Relaxed structures from a DFT study of the reaction HCl* → Cl* + H* on Si-terminated C54-TiSi2(111) precovered with 7.3 Cl per nm²

They can include metastable forms and reference structures, such as a clean host or a free molecule. Learned potentials proposed many of the starting structures, and made any amorphous part.

A slab (Cl10Si48Ti24), relaxed in rev-vdW-DF2 with the first 30 atoms held:
82
Lattice="11.8869 0 0 -3.2621 11.4608 0 0 0 22.5" pbc="T T F"
Si 0.07 2.651 6
Si 6.014 2.651 6
Si 2.945 6.471 6
Si 8.889 6.471 6
Si -0.123 10.292 6
Si 5.82 10.292 6
Si 3.042 1.896 6.934
Si 8.986 1.896 6.934
Si -0.026 5.716 6.934
Si 5.917 5.716 6.934
Si 2.849 9.536 6.934
Si 8.792 9.536 6.934
Ti 5.072 0.384 7.256
Ti 11.016 0.384 7.256
Ti 2.004 4.204 7.256
Ti 7.947 4.204 7.256
Ti -1.065 8.024 7.256
Ti 4.879 8.024 7.256
Ti -0.968 3.448 8.19
Ti 4.975 3.448 8.19
Ti 1.907 7.269 8.19
Ti 7.85 7.269 8.19
Ti -1.162 11.089 8.19
Ti 4.782 11.089 8.19
Si 1.062 1.936 8.512
Si 7.005 1.936 8.512
Si 3.937 5.757 8.512
Si 9.88 5.757 8.512
Si 0.868 9.577 8.512
Si 6.812 9.577 8.512
Si 3.991 1.186 9.432
Si 0.947 4.986 9.426
Si 6.867 5.024 9.435
Si 3.829 8.848 9.44
Si 9.908 1.211 9.474
Si -2.118 8.846 9.46
Si 2.942 3.425 9.691
Si 8.868 3.49 9.736
Si -0.129 7.254 9.703
Si 5.793 7.253 9.722
Si 2.717 11.087 9.71
Si 8.678 11.117 9.71
Si 5.901 2.65 10.578
Si 2.857 6.513 10.554
Si 5.677 10.354 10.6
Si -0.003 2.681 10.691
Si 8.841 6.558 10.737
Si -0.197 10.342 10.679
Ti 2.006 1.164 11.047
Ti 1.8 8.787 11.031
Ti 7.696 8.851 11.037
Ti 4.87 4.943 11.058
Ti -1.028 5.038 11.055
Ti 7.956 1.18 11.29
Ti 10.861 0.352 11.888
Ti 1.918 4.173 11.86
Ti -1.103 8.021 11.92
Ti 4.929 0.314 11.963
Ti 7.754 4.135 11.974
Si 6.822 6.516 12.047
Ti 4.789 8.005 11.981
Si 0.925 6.505 12.149
Si -2.211 10.224 12.056
Si 3.695 10.26 12.09
Si 3.948 2.672 12.195
Si 9.974 2.812 12.179
Si 3.247 6.065 12.893
Si 6.179 2.412 13.13
Si 9.766 5.491 13.169
Si 6.396 9.574 13.199
Si 0.591 9.295 13.332
Si -0.053 3.739 13.412
Cl 0.866 0.445 13.565
Cl 9.073 0.361 13.626
Cl -2.078 7.342 14.235
Cl 0.698 11.34 14.169
Cl 4.287 7.197 14.43
Cl 8.392 4.436 14.466
Cl 1.247 8.406 15.129
Cl 6.265 2.118 15.232
Cl 7.068 9.278 15.161
Cl -0.14 4.286 15.473
